Relaxed surfaces of CoP3 (Im-3)

Miller indices refer to the conventional cell with roughly a = 7.7 Å. A slab's termination, or an adsorbate's site, needn't be the most stable one. Unless it was free, the lattice is the bulk crystal's, which may come from another functional.

A (100) slab (12 Co and 36 P atoms), relaxed in r2SCAN with the first 16 atoms held:
48
Lattice="7.6903 0 0 0 7.6903 0 0 0 24.4362" pbc="T T F"
P 2.726 1.17 10.855
P 4.964 1.17 10.855
P 2.726 6.52 10.855
P 4.964 6.52 10.855
P 0 1.119 12.025
P 1.17 3.845 11.974
P 6.52 3.845 11.974
P 0 6.571 12.025
Co 1.923 1.923 12.778
Co 5.768 1.923 12.778
Co 1.923 5.768 12.778
Co 5.768 5.768 12.778
P 3.845 2.726 13.53
P 3.845 4.964 13.53
P 2.675 0 13.581
P 5.015 0 13.581
P 1.082 2.733 7.007
P 6.609 2.733 7.007
P 1.082 4.958 7.007
P 6.609 4.958 7.007
P 2.799 0 8.263
P 4.892 0 8.263
P 3.845 2.834 8.59
P 3.845 4.857 8.59
Co 1.918 1.912 8.943
Co 5.773 1.912 8.943
Co 1.918 5.778 8.943
Co 5.773 5.778 8.943
P 0 1.113 9.704
P 1.137 3.845 9.688
P 6.554 3.845 9.688
P 0 6.577 9.704
P 1.127 2.702 14.669
P 6.564 2.702 14.669
P 1.127 4.989 14.669
P 6.564 4.989 14.669
P 3.845 2.733 15.849
P 3.845 4.957 15.849
P 2.713 0 15.873
P 4.978 0 15.873
Co 1.885 1.97 16.509
Co 5.806 1.97 16.509
Co 1.885 5.72 16.509
Co 5.806 5.72 16.509
P 0 1.043 16.921
P 0 6.647 16.921
P 1.118 3.845 17.282
P 6.572 3.845 17.282

A (110) slab (8 Co and 24 P atoms), relaxed in r2SCAN with the first 13 atoms held:
32
Lattice="6.66 0 0 -2.22 6.2791 0 0 0 24.1043" pbc="T T F"
P 3.118 1.134 10.002
P 4.411 2.961 10.002
Co 1.11 1.57 10.829
P 1.322 3.775 10.793
Co 3.33 4.709 10.829
P -1.322 5.644 10.865
P 4.469 0.178 11.656
P 5.762 2.006 11.656
P -0.029 4.73 12.448
P 2.191 1.727 12.757
P 3.542 3.638 12.757
Co 3.33 0 13.548
Co -1.11 3.14 13.548
P 1.326 0.426 7.254
P 4.436 1.573 7.326
P 4.48 4.887 7.254
Co 3.339 0.068 8.188
Co 5.489 3.108 8.188
P 0.077 1.356 8.841
P 3.187 5.755 8.841
P 0.035 4.684 9.188
P 0.897 2.675 14.324
P 2.217 4.542 14.324
P 4.525 1.51 14.676
P -1.273 4.244 15.481
P 0.014 6.065 15.481
P 6.021 0.452 15.967
Co 1.147 1.576 16.114
Co 3.337 4.673 16.114
P 3.097 2.519 16.15
P 0.097 3.295 17.001
P 1.366 5.089 17.001

A (310) slab (20 Co and 60 P atoms), relaxed in r2SCAN with the first 32 atoms held:
80
Lattice="7.6903 0 0 -3.8451 12.1594 0 0 0 26.4878" pbc="T T F"
Co 1.923 0 11.182
Co 5.768 0 11.182
P 3.845 4.616 11.874
P -1.17 8.666 12.044
P 1.17 8.666 12.044
P 0 0.46 12.182
P -1.119 5.71 12.292
P 1.119 5.71 12.292
Co 1.923 3.648 12.398
Co 5.768 3.648 12.398
P 2.726 1.586 12.504
P 4.964 1.586 12.504
P 3.845 6.836 12.614
P -1.17 10.789 12.752
P 1.17 10.789 12.752
P 0 2.68 12.922
Co -1.923 7.296 13.614
Co 1.923 7.296 13.614
P 3.845 11.911 14.306
P 2.675 3.802 14.476
P 5.015 3.802 14.476
P 0 7.755 14.614
P 2.726 0.846 14.724
P 4.964 0.846 14.724
Co -1.923 10.943 14.83
Co 1.923 10.943 14.83
P -2.726 8.882 14.936
P 2.726 8.882 14.936
P 0 1.972 15.046
P 2.675 5.926 15.184
P 5.015 5.926 15.184
P 0 9.976 15.354
P 2.717 6.252 7.091
P 4.973 6.252 7.091
P 0 2.205 7.169
Co 1.889 1.187 7.646
Co 5.801 1.187 7.646
P 2.807 3.138 7.742
P 4.883 3.138 7.742
P -2.736 11.272 7.745
P 2.736 11.272 7.745
P 0 4.238 7.879
P 2.748 8.296 7.932
P 4.942 8.296 7.932
P 3.845 0.528 8.154
Co 1.922 4.857 8.744
Co 5.769 4.857 8.744
P 0 9.59 9.393
P 1.137 1.324 9.633
P 6.553 1.324 9.633
P 3.845 5.37 9.725
P -2.721 10.554 9.886
P 2.721 10.554 9.886
Co -1.91 8.523 9.982
Co 1.91 8.523 9.982
P -1.116 6.455 10.081
P 1.116 6.455 10.081
P 0 11.698 10.171
P 1.161 3.483 10.318
P 6.529 3.483 10.318
P 3.845 7.555 10.464
Co 1.919 2.441 16.044
Co 5.771 2.441 16.044
P 0 7.1 16.809
P 3.845 3.051 16.888
P -2.71 11.17 16.911
P 2.71 11.17 16.911
P -1.03 4.179 16.973
P 1.03 4.179 16.973
P 2.739 8.127 17.108
P 4.951 8.127 17.108
Co 1.959 6.082 17.167
Co 5.731 6.082 17.167
P 0 9.274 17.489
P 1.128 1.093 17.721
P 6.562 1.093 17.721
P 3.845 5.075 17.661
Co -2.025 9.703 18.314
Co 2.025 9.703 18.314
P 3.845 9.787 19.29

A (301) slab (20 Co and 60 P atoms), relaxed in r2SCAN with the first 33 atoms held:
80
Lattice="7.6903 0 0 3.8451 12.1594 0 0 0 27.5173" pbc="T T F"
P 3.845 11.635 11.276
P 7.69 7.512 11.488
P 2.726 4.97 11.874
P 4.964 4.97 11.874
P 1.17 2.078 12.09
P 6.52 2.078 12.09
Co 1.923 0 12.244
Co 5.768 0 12.244
P 6.52 10.081 12.398
P 8.86 10.081 12.398
P 2.726 7.19 12.614
P 4.964 7.19 12.614
P 7.69 4.648 13
P 3.845 0.524 13.212
Co 1.923 3.648 13.46
Co 5.768 3.648 13.46
P 7.69 6.771 13.708
P 3.845 2.648 13.92
P 1.119 0.106 14.306
P 6.571 0.106 14.306
P 6.52 9.374 14.522
P 8.86 9.374 14.522
Co 5.768 7.296 14.676
Co 9.613 7.296 14.676
P 2.675 5.218 14.83
P 5.015 5.218 14.83
P 1.119 2.326 15.046
P 6.571 2.326 15.046
P 7.69 11.944 15.432
P 3.845 7.82 15.644
Co 5.768 10.943 15.892
Co 9.613 10.943 15.892
P 3.845 1.908 16.14
P 1.119 2.39 6.958
P 6.571 2.39 6.958
P 6.638 4.447 7.805
P 8.743 4.447 7.805
P 3.845 2.076 8.525
Co 1.855 1.22 8.714
Co 5.836 1.22 8.714
P 7.69 0.177 9.11
P 3.845 4.02 9.17
P 6.591 9.895 9.428
P 8.79 9.895 9.428
Co 1.93 4.848 9.815
Co 5.76 4.848 9.815
P 2.799 6.894 9.759
P 4.891 6.894 9.759
P 1.133 2.782 9.943
P 6.558 2.782 9.943
P 6.573 12.013 10.189
P 8.808 12.013 10.189
P 7.69 5.392 10.784
Co 5.735 8.525 11.04
Co 9.646 8.525 11.04
P 3.845 9.47 10.976
P 3.845 9.947 16.368
P 6.562 7.45 16.729
P 8.819 7.45 16.729
Co 1.898 2.425 17.013
Co 5.792 2.425 17.013
P 2.711 4.503 17.011
P 4.979 4.503 17.011
P 1.153 0.364 17.281
P 6.537 0.364 17.281
P 6.573 9.631 17.449
P 8.808 9.631 17.449
P 7.69 3.161 17.712
P 3.845 7.111 17.852
Co 5.803 6.172 18.241
Co 9.578 6.172 18.241
P 7.69 5.158 18.349
P 3.845 9.23 18.586
Co 5.847 9.752 19.441
Co 9.534 9.752 19.441
P 4.941 11.787 19.378
P 10.439 11.787 19.378
P 6.591 7.655 19.629
P 8.789 7.655 19.629
P 7.69 10.112 20.271

A (100) slab (24 Co and 72 P atoms), relaxed in r2SCAN:
96
Lattice="7.6903 0 0 0 15.3806 0 0 0 25.5554" pbc="T T F"
P 2.726 1.074 7.011
P 4.964 1.074 7.011
P 2.722 14.283 7.005
P 4.968 14.283 7.005
P 0 2.811 8.295
P 0 4.964 8.276
P 0 10.416 8.291
P 0 12.57 8.33
P 2.81 3.886 8.601
P 4.88 3.886 8.601
P 2.811 11.496 8.609
P 4.879 11.496 8.609
Co 1.905 1.941 8.929
Co 5.786 1.941 8.929
Co 1.907 13.438 8.94
Co 5.783 13.438 8.94
Co 1.877 5.745 9.05
Co 5.813 5.745 9.05
Co 1.877 9.64 9.061
Co 5.814 9.64 9.061
P 3.845 1.143 9.643
P 1.113 0 9.689
P 6.577 0 9.689
P 3.845 6.566 9.655
P 1.11 7.692 9.727
P 6.58 7.692 9.727
P 3.845 8.822 9.666
P 3.845 14.232 9.654
P 1.148 2.724 10.859
P 6.543 2.724 10.859
P 1.144 4.976 10.891
P 6.546 4.976 10.891
P 1.145 10.404 10.905
P 6.545 10.404 10.905
P 1.15 12.655 10.873
P 6.541 12.655 10.873
P 3.845 1.16 11.924
P 3.845 6.521 11.92
P 3.845 8.862 11.933
P 3.845 14.217 11.935
P 1.116 15.379 12.018
P 6.574 15.379 12.018
P 1.119 7.692 12.052
P 6.572 7.692 12.052
Co 1.919 1.919 12.757
Co 5.772 1.919 12.757
Co 1.923 5.768 12.778
Co 5.768 5.768 12.778
Co 1.926 9.616 12.799
Co 5.764 9.616 12.799
Co 1.923 13.458 12.778
Co 5.768 13.458 12.778
P 2.726 3.843 13.504
P 4.964 3.843 13.504
P 2.729 11.537 13.537
P 4.962 11.537 13.537
P 0 2.673 13.622
P 0 5.014 13.636
P 0 10.376 13.631
P 0 12.699 13.62
P 2.7 1.131 14.65
P 4.991 1.131 14.65
P 2.701 6.56 14.664
P 4.989 6.56 14.664
P 2.698 8.812 14.696
P 4.993 8.812 14.696
P 2.695 14.261 14.682
P 4.995 14.261 14.682
P 2.735 3.844 15.829
P 4.955 3.844 15.829
P 0 2.713 15.889
P 0 4.97 15.901
P 0 10.392 15.913
P 2.732 11.535 15.867
P 4.958 11.535 15.867
P 0 12.684 15.901
Co 1.968 1.896 16.494
Co 5.722 1.896 16.494
Co 1.968 5.79 16.505
Co 5.722 5.79 16.505
Co 1.94 9.594 16.627
Co 5.75 9.594 16.627
Co 1.938 13.478 16.615
Co 5.752 13.478 16.615
P 1.034 0.04 16.947
P 6.656 0.04 16.947
P 1.035 7.65 16.955
P 6.656 7.65 16.955
P 3.845 14.346 17.225
P 3.845 1.119 17.265
P 3.845 6.571 17.279
P 3.845 8.724 17.26
P 1.119 10.461 18.544
P 6.571 10.461 18.544
P 1.123 12.633 18.55
P 6.568 12.633 18.55
